Relaxed structures: amorphous Ge34Si8S34Se24

A learned potential made each cell by melting and quenching, and DFT then relaxed it at 0 K.

A cell of the glass, with its volume free (34 Ge, 34 S, 24 Se and 8 Si atoms), relaxed in r2SCAN+rVV10:
100
Lattice="13.9464 0 0 0 13.9464 0 0 0 13.9464" pbc="T T T"
Se 3.663 6.054 0.057
Ge 12.361 6.121 0.098
Se 10.226 13.603 0.069
S 10.25 5.495 0.596
Ge 5.704 13.083 0.59
Ge 4.761 8.205 1.102
S 12.151 2.639 1.347
Se 7.007 7.023 1.323
Se 12.766 10.117 1.447
S 7.076 0.701 1.514
Si 11.515 0.653 1.725
Ge 2.413 12.914 1.743
S 13.486 6.488 1.965
Si 8.811 13.509 1.962
Ge 3.858 4.711 2.104
Ge 3.214 2.102 2.157
Ge 6.623 10.18 2.204
S 4.713 11.908 2.179
S 13.38 13.743 2.194
Ge 10.079 5.544 2.872
Ge 12.579 8.289 2.933
Se 8.631 11.515 2.918
Ge 5.906 5.827 3.033
Ge 13.375 11.695 3.101
S 10.058 0.753 3.246
Se 10.164 7.984 3.168
Ge 1.939 8.305 3.282
S 2.499 5.888 3.569
S 1.556 11.584 3.627
S 4.723 1.565 3.9
S 1.515 2.374 3.89
Ge 7.953 4.959 4.067
Se 11.773 4.496 4.16
Se 6.783 9.563 4.625
S 11.722 11.325 4.578
Ge 5.383 7.651 4.816
Se 13.917 8.298 4.839
Se 8.03 2.872 5.137
Ge 1.258 4.529 5.096
Si 3.18 1.954 5.246
S 3.406 8.96 5.161
Se 13.039 0.784 5.599
Ge 9.322 8.405 5.588
S 8.171 6.353 5.821
Ge 11.733 12.892 6.155
S 3.3 3.766 6.398
S 9.562 13.619 6.38
Ge 11.044 4.783 6.455
S 2.843 0.513 6.735
Se 11.469 7.211 6.866
S 5.243 7.044 7.008
Si 3.331 7.918 7.074
Ge 8.672 3.884 7.298
S 1.632 6.65 7.283
Se 13.141 4.006 7.475
Ge 12.31 1.824 7.63
Ge 9.808 1.497 7.86
Se 12.439 11.677 8.044
Ge 2.456 2.251 8.222
S 6.86 0.087 8.269
Ge 8.512 12.391 8.318
S 3.03 9.083 8.846
Ge 6.181 4.058 8.982
Ge 10.392 7.274 8.993
Si 1.404 7.73 9.118
S 8.171 6.98 9.166
S 13.459 1.132 9.429
S 13.515 8.755 9.446
S 4.671 2.209 9.676
S 10.292 9.391 9.734
Ge 12.216 13.285 9.773
Se 9.885 0.043 9.906
S 6.719 10.087 10.042
Se 2.273 13.273 10.263
Ge 5.951 0.352 10.361
S 7.984 3.589 10.404
Se 4.645 5.559 10.386
Se 11.487 5.695 10.364
Si 8.352 8.754 10.362
S 1.249 6.334 10.722
Si 13.21 7.148 10.834
Ge 4.365 12.483 11.357
Ge 3.728 3.505 11.574
S 12.789 12.313 11.678
Ge 7.426 1.938 11.815
S 11.161 2.364 11.954
Ge 0.88 13.185 12.18
Ge 6.539 9.915 12.293
S 8.309 8.534 12.484
Ge 5.93 5.746 12.656
Se 12.602 8.123 12.786
S 4.611 9.107 12.888
Se 0.834 1.531 12.991
S 13.68 4.597 13.041
Se 4.137 0.222 13.212
Si 12.783 2.647 13.244
Se 5.727 3.23 13.187
Se 7.327 11.974 13.168
Ge 9.398 2.206 13.539
Se 1.501 11.56 13.765

A cell of the glass, with its volume free (34 Ge, 34 S, 24 Se and 8 Si atoms), relaxed in r2SCAN+rVV10:
100
Lattice="13.7599 0 0 0 13.7599 0 0 0 13.7599" pbc="T T T"
Si 10.64 11.123 0.004
S 11.153 2.587 0.093
Ge 6.744 3.17 0.079
S 8.547 10.729 0.183
Se 3.028 11.815 0.434
S 0.102 0.459 0.64
Ge 0.958 7.077 1.01
Se 4.478 2.47 1.23
Ge 11.942 4.594 1.156
Ge 10.562 7.809 1.276
S 6.155 12.944 1.309
Si 4.214 8.037 1.412
Se 9.537 5.582 1.748
S 11.703 11.321 1.746
S 5.669 9.553 1.817
Ge 0.056 10.153 1.882
Si 4.735 11.466 1.936
Se 5.558 6.239 1.962
Ge 11.227 1.023 2.156
S 2.442 8.232 2.497
Se 12.803 7.855 2.564
Ge 6.288 1.5 2.823
Ge 4.32 4.372 2.764
S 13.055 2.078 3.243
Se 2.117 4.626 3.544
S 9.75 2.361 3.704
Se 8.44 9.817 3.91
S 2.378 0.935 3.993
S 4.242 11.8 3.963
Ge 4.541 0.307 4.245
Ge 9.288 5.359 4.224
Se 5.924 3.672 4.384
S 0.184 12.047 4.376
Si 11.6 2.917 4.465
Se 11.832 5.201 4.686
S 10.475 12.721 4.796
Ge 9.411 7.874 4.926
Ge 2.436 2.836 5.221
Si 8.992 11.368 5.536
S 4.084 8.608 5.648
Ge 12.185 11.45 5.556
Ge 0.642 8.194 5.864
Ge 1.914 12.249 5.945
S 7.178 12.331 5.886
Ge 11.222 9.18 6.018
S 11.887 2.292 6.542
Se 4.848 0.791 6.636
Ge 4.587 3.284 6.583
S 7.909 7.769 6.711
Se 1.805 6.005 6.788
Ge 0.447 2.251 6.866
Ge 4.421 6.705 6.982
Ge 7.5 0.512 7.159
Ge 11.698 4.752 7.288
S 12.534 7.892 7.266
S 1.345 10.118 7.263
S 9.799 10.452 7.293
Se 9.244 4.261 7.422
Si 3.436 9.572 7.4
Ge 12.322 12.467 7.848
Se 0.734 13.746 7.814
Se 4.64 11.334 8.032
Ge 8.677 6.381 8.238
Se 10.434 13.715 8.723
S 0.307 3.274 8.885
Ge 1.607 5.11 8.989
Se 3.662 8.006 9.07
S 6.675 2.9 9.158
S 6.949 13.239 9.304
S 3.649 4.312 9.396
S 6.81 6.433 9.508
Se 10.533 7.176 9.616
Se 12.552 10.973 9.718
Ge 4.888 10.126 10.179
Ge 10.482 11.96 10.343
S 8.635 10.591 10.399
Ge 6.178 1.167 10.452
Ge 6.973 4.538 10.607
Se 0.696 6.47 10.666
S 2.685 10.788 10.787
Se 3.93 0.96 11.174
S 13.305 1.222 11.25
Ge 12.872 4.728 11.426
Ge 3.274 3.446 11.562
Se 9.053 4.099 11.654
Ge 9.776 6.346 11.686
S 5.448 4.476 12.25
Si 9.051 9.583 12.217
S 11.183 9.557 12.401
Ge 13.501 12.957 12.408
S 7.201 1.109 12.495
Se 10.775 13.064 12.51
S 8.186 7.668 12.583
Ge 2.592 9.889 12.772
Ge 5.564 12.932 12.783
Se 3.918 7.916 12.91
S 11.648 6.297 13.006
Si 13.177 2.029 13.185
Se 0.393 9.137 13.25
S 0.399 3.913 13.307

A cell of the glass, with its volume free (34 Ge, 34 S, 24 Se and 8 Si atoms), relaxed in r2SCAN+rVV10:
100
Lattice="14.0244 0 0 0 14.0244 0 0 0 14.0244" pbc="T T T"
S 1.935 12.524 0.009
S 9.198 1.944 0.062
Se 13.576 4.255 0.163
Ge 3.653 4.663 0.215
Ge 9.531 6.639 0.16
Se 7.828 8.291 0.216
Ge 1.364 5.986 0.504
Se 12.662 0.798 0.752
Se 5.901 13.909 0.789
S 2.809 2.573 1.029
S 11.401 7.441 1.068
Se 8.29 4.915 1.186
Ge 12.004 3.199 1.844
Ge 4.576 1.632 1.963
Ge 10.179 13.449 2.243
Se 0.621 7.38 2.315
S 10.28 11.148 2.475
Ge 7.622 13.686 2.655
S 5.922 3.165 2.846
S 13.76 11.729 2.771
S 4.303 7.68 2.924
S 3.28 10.991 3.262
S 13.63 2.636 3.447
Ge 9.044 4.862 3.427
S 3.65 0.431 3.602
Si 2.408 6.987 3.637
Si 11.934 11.463 3.765
S 6.75 11.947 3.762
S 2.724 4.899 3.941
Se 11.155 5.731 3.936
Se 9.461 2.592 4.015
Ge 7.18 1.728 4.082
Ge 4.635 12.51 4.161
Si 3.83 9.231 4.324
Ge 0.193 13.335 4.44
S 7.392 5.85 4.542
Ge 0.727 4.111 4.625
S 12.076 9.72 5.043
Se 11.723 13.358 5.006
S 2.14 8.324 5.275
Ge 11.451 4.049 5.728
S 5.469 9.477 5.664
Se 13.617 5.864 5.843
S 0.868 11.764 6.256
S 4.278 12.794 6.34
Ge 6.665 2.353 6.454
Se 1.228 2.739 6.505
Ge 7.383 4.756 6.496
Si 13.26 10.54 6.588
Si 4.782 10.877 7.135
Ge 4.272 2.329 7.255
Se 9.623 5.028 7.489
S 5.916 6.084 7.539
Ge 0.811 4.761 7.651
Se 8.428 1.218 7.779
S 13.729 8.788 7.808
S 10.048 8.817 7.969
Se 12.476 0.868 8.077
S 2.518 6.004 8.22
Se 11.917 11.622 8.237
Ge 4.381 4.643 8.43
S 3.212 10.16 8.388
Se 6.504 11.132 8.605
Si 11.961 9.381 8.768
Ge 0.118 13.119 8.88
Ge 9.782 3.111 9.075
S 13.255 4.573 9.235
Se 4.773 1.048 9.283
Ge 13.405 2.369 9.6
Se 1.603 1.601 9.735
Ge 6.997 1.388 9.767
Si 9.669 8.757 10.05
Ge 4.65 10.683 10.028
S 7.581 3.557 10.051
Se 8.134 7.122 10.372
S 11.718 8.704 10.754
Ge 4.679 5.162 10.899
Ge 11.009 0.176 11.209
Se 8.755 10.501 11.207
S 4 12.492 11.193
S 3.692 7.189 11.423
Se 7.648 13.824 11.428
S 12.253 2.287 11.575
Se 13.291 13.077 11.556
S 1.405 10.217 11.666
Ge 4.972 8.973 11.762
Se 2.624 4.165 11.965
Ge 7.381 8.702 11.979
Ge 2.562 1.607 12.105
Ge 6.887 4.639 12.18
S 10.529 5.75 12.358
Si 2.921 11.318 12.62
Ge 13.989 1.131 12.729
Se 0.325 7.221 12.672
S 5.738 2.734 12.847
Ge 7.291 1.246 13.29
Ge 0.073 11.174 13.372
Ge 12.402 6.227 13.487
S 4.302 9.993 13.634
Ge 10.48 13.991 13.767

A cell of the glass, with its volume free (34 Ge, 34 S, 24 Se and 8 Si atoms), relaxed in r2SCAN+rVV10:
100
Lattice="13.8107 0 0 0 13.8107 0 0 0 13.8107" pbc="T T T"
S 4.956 2.435 0.097
S 8.945 2.543 0.06
S 8.638 11.641 0.096
Si 11.06 2.287 0.157
Ge 6.557 10.605 0.178
S 1.319 2.202 0.299
Ge 1.002 8.976 0.531
S 3.595 13.24 0.648
Se 11.859 0.22 0.723
Se 13.643 6.736 0.74
S 9 6.081 0.813
Si 9.378 4.079 1.468
S 11.47 3.761 1.67
Ge 4.855 1.009 1.806
Ge 11.588 8.154 1.776
Se 5.502 6.451 1.996
S 13.147 10.028 2.183
Se 6.96 13.78 2.269
Si 7.702 6.043 2.533
Se 6.429 9.977 2.599
Ge 8.971 9.068 2.664
S 1.695 4.548 3.048
Ge 0.681 6.492 2.984
S 8.039 4.001 3.125
S 2.154 8.164 3.301
Se 13.802 1.235 3.381
Ge 11.046 12.362 3.502
Se 4.043 2.231 3.618
Ge 6.133 12.074 3.721
S 3.952 12.304 3.971
Se 9.868 0.759 4.064
S 8.375 7.315 4.081
Ge 0.303 9.225 4.135
S 9.948 10.35 4.358
Ge 0.56 3.251 4.493
Se 12.912 7.173 4.617
Ge 11.928 1.508 4.878
Ge 2.723 0.641 5.225
Se 12.187 3.885 5.176
Ge 6.078 1.788 5.487
Ge 3.436 10.515 5.49
Se 7.177 12.01 5.911
Ge 11.868 12.271 5.918
S 1.984 2.979 6.168
Ge 0.032 10.764 6.163
Ge 8.957 9.981 6.469
Se 5.452 3.835 6.729
S 9.072 4.328 6.675
S 12.497 0.464 6.794
Se 1.937 11.932 6.835
S 4.553 0.493 6.887
S 2.832 7.239 6.891
Ge 9.453 6.627 7.197
Ge 5.318 10.887 7.151
S 6.097 8.729 7.463
Se 8.245 1.235 7.739
Se 10.441 11.471 7.658
Se 13.31 9.213 7.875
Ge 10.97 3.576 8.047
Ge 1.49 1.487 8.181
Ge 4.052 2.437 8.188
Se 11.812 5.964 8.215
Si 4.315 7.921 8.302
Ge 1.494 8.108 8.489
Ge 7.687 3.773 8.57
Ge 2.205 4.63 9.273
S 3.185 9.386 9.341
S 5.092 6.248 9.403
Ge 5.88 11.998 9.396
Ge 6.815 0.47 9.458
S 8.581 6.516 9.471
Ge 10.217 1.231 9.649
Se 0.317 3.009 9.567
Si 10.592 6.746 9.997
S 5.352 2.006 10.116
S 9.723 3.457 10.118
S 10.905 8.857 10.133
Se 0.939 6.632 10.176
Se 7.55 10.567 10.326
Ge 2.664 0.496 10.702
Se 4.048 12.11 11.081
S 11.068 11.933 11.222
Se 8.308 0.479 11.385
Si 4.443 5.83 11.421
S 3.095 4.231 11.476
Ge 8.923 11.967 11.718
Se 0.588 13.158 11.662
S 11.465 6.185 11.885
Si 11.807 8.293 11.95
S 12.117 2.566 12.139
S 13.668 9.358 12.115
S 6.302 5.389 12.4
Se 3.765 7.635 12.69
Ge 13.552 1.046 13.019
Ge 5.533 12.844 13.023
Ge 3.125 1.367 13.058
Ge 12.178 11.178 13.161
S 7.276 8.543 13.3
Si 5.779 7.064 13.61
S 10.722 9.167 13.555

A cell of the glass, with its volume free (34 Ge, 34 S, 24 Se and 8 Si atoms), relaxed in r2SCAN+rVV10:
100
Lattice="13.9079 0 0 0 13.9079 0 0 0 13.9079" pbc="T T T"
Si 7.795 0.486 0.097
S 9.911 0.368 0.504
Ge 3.131 2.736 0.686
S 1.601 13.613 0.712
S 10.329 10.7 0.916
Se 8.273 5.157 1.072
Ge 11.632 4.014 1.204
Se 1.366 6.213 1.243
Ge 8.637 9.236 1.227
Se 13.435 2.491 1.829
Se 5.192 6.69 1.825
Ge 11.962 6.536 2.008
Se 6.833 13.755 2.015
Ge 9.384 7.026 2.164
S 3.065 9.466 2.292
S 13.088 11.538 2.267
Se 6.911 10.241 2.428
Ge 6.582 2.182 2.836
Si 11.069 11.124 2.836
Se 4.08 2.329 3.047
Ge 1.851 7.734 3.033
S 10.309 3.294 3.129
Ge 6.716 5.115 3.123
S 4.098 12.371 3.46
Ge 5.995 8.339 3.649
Se 9.891 12.812 3.896
Si 2.822 10.791 3.953
Ge 0.39 10.87 4.038
Ge 11.551 5.08 4.054
Se 1.068 0.313 4.21
Se 8.173 7.054 4.245
S 2.946 6.291 4.349
Se 13.9 8.485 4.299
S 10.692 9.586 4.302
Ge 11.732 1.678 4.47
Ge 3.465 0.462 4.573
S 13.203 3.667 5.019
Se 7.068 1.463 5.292
Si 9.597 11.11 5.361
Ge 8.395 3.617 5.845
S 13.176 11.792 5.764
Se 3.621 9.877 5.924
Se 7.477 10.602 6.012
S 10.897 5.703 6.131
Ge 3.279 7.488 6.198
Si 0.595 13.407 6.282
S 4.235 3.606 6.418
S 10.426 2.308 6.498
Si 11.875 3.897 6.744
S 5.385 6.892 6.656
Ge 3.123 1.643 6.935
Si 5.86 2.445 7.093
S 13.13 0.764 7.283
S 10.482 11.487 7.316
Ge 12.402 9.759 7.455
S 2.142 12.69 7.508
Se 1.533 6.81 7.682
Ge 1.367 10.426 7.818
S 7.439 3.464 8.018
S 4.905 0.918 8.194
Ge 8.467 10.765 8.181
Ge 0.626 2.224 8.393
S 12.864 3.969 8.574
Se 11.086 7.835 8.702
Ge 5.654 7.314 8.839
Se 7.894 6.657 9.122
S 7.493 12.539 9.134
Se 5.358 9.598 9.401
Ge 9.026 8.694 9.469
Se 13.239 10.852 9.529
Ge 2.953 9.712 9.74
Ge 2.557 7.22 9.849
S 4.392 5.952 10.032
Ge 12.909 8.406 10.505
S 9.661 1.001 10.633
Ge 0.471 1.036 10.764
Ge 8.679 12.913 10.995
S 2.12 13.322 11.012
S 10.359 11.509 11.312
Se 1.184 6.043 11.43
Ge 9.592 9.398 11.719
Ge 5.615 2.457 11.875
Ge 2.901 10.107 12.181
S 1.121 2.624 12.304
S 11.422 8.368 12.351
Se 12.7 13.847 12.481
Ge 10.692 1.327 12.58
S 7.147 12.907 12.598
Se 11.057 3.644 12.808
S 3.88 8.214 12.979
S 7.818 9.107 13.02
Se 0.688 9.63 13.015
Si 2.946 13.442 12.954
Se 4.57 4.34 13.239
Ge 1.78 7.513 13.203
S 7.478 2.448 13.345
S 4.056 11.668 13.291
S 4.387 1.025 13.463
Ge 6.335 6.197 13.554
Ge 0.252 1.313 13.85

A cell of the glass, with its volume free (34 Ge, 34 S, 24 Se and 8 Si atoms), relaxed in r2SCAN+rVV10:
100
Lattice="13.6861 0 0 0 13.6861 0 0 0 13.6861" pbc="T T T"
Se 1.512 12.282 0.168
Si 2.478 10.274 0.431
Ge 1.393 3.091 0.497
Se 11.901 10.539 0.466
Ge 11.493 3.45 0.675
S 5.718 3.473 0.904
Se 11.966 6.773 1.005
Ge 9.733 7.478 0.951
S 4.51 10.228 1.099
Ge 6.551 1.195 1.238
Se 8.312 5.583 1.155
S 11.757 1.13 1.258
S 1.281 9.109 1.76
Ge 2.863 7.16 1.931
S 4.318 1.104 2.343
Ge 3.734 3.464 2.301
S 13.472 3.812 2.276
Si 13.023 1.779 2.778
S 9.094 8.613 2.842
S 1.289 1.014 2.974
Se 7.901 1.977 3.189
S 9.907 12.536 3.162
Se 6.5 12.124 3.378
S 4.481 7.791 3.55
Se 13.087 11.414 3.604
S 3.155 11.783 3.702
Se 1.481 6.174 3.916
Si 4.602 13.359 3.915
Si 8.261 13.575 3.941
Ge 7.692 6.855 3.957
Ge 1.198 12.781 4.138
S 4.771 4.074 4.246
Ge 11.043 8.264 4.256
Ge 3.778 6.012 4.688
Se 11.892 1.538 4.811
S 9.932 6.047 4.846
Ge 11.271 12.429 5.054
Ge 0.782 8.249 5.233
Ge 12.685 4.702 5.618
S 6.939 8.266 5.634
S 4.902 0.592 5.74
S 10.409 9.728 5.995
S 8.356 13.456 6.092
Se 1.129 3.526 6.256
Se 7.681 4.064 6.329
Ge 0.035 1.506 6.446
Ge 6.235 12.352 6.358
Se 1.402 13.309 6.42
S 4.147 9.863 6.634
Si 9.598 5.287 6.811
S 3.842 6.179 6.876
Se 13.149 6.916 6.922
Ge 2.724 8.181 6.865
Ge 8.536 8.954 6.933
Ge 9.91 1.245 7.459
S 11.182 4.123 7.516
Se 9.555 7.116 8.252
Ge 6.954 3.515 8.511
S 12.925 1.346 8.573
Se 7.591 10.328 8.577
Se 4.879 2.171 8.693
Ge 5.1 9.525 8.736
S 13.647 11.325 8.655
Se 10.242 12.694 8.814
Ge 5.928 13.422 8.778
Ge 0.664 6.502 8.981
S 2.067 8.223 9.064
Si 12.546 12.993 9.146
Se 4.006 11.923 9.212
S 8.411 1.957 9.291
Se 6.124 5.448 9.545
Se 1.598 4.361 9.558
Ge 7.978 7.033 10.324
S 11.106 9.795 10.618
Se 12.769 6.599 10.771
Ge 10.293 2.494 10.931
Ge 13.288 10.637 10.963
Se 6.497 0.023 11.232
Ge 5.021 2 11.162
S 9.436 5.361 11.159
Ge 10.351 13.536 11.205
S 12.647 13.075 11.314
Ge 0.401 4.805 11.564
Ge 4.664 11.958 11.565
Se 2.843 1.276 11.673
S 6.149 10.216 11.731
Ge 3.919 6.001 11.813
S 2.771 9.294 12.207
Ge 5.646 4.145 12.334
S 13.09 2.999 12.439
Si 10.364 10.253 12.535
S 9.237 12.099 12.537
Ge 8.1 4.517 12.704
Si 4.786 9.15 12.943
Se 8.986 2.315 13.017
S 8.869 8.772 13.032
S 1.781 5.342 13.294
S 5.383 7.168 13.283
Ge 13.314 8.563 13.527
Ge 3.7 13.341 13.463
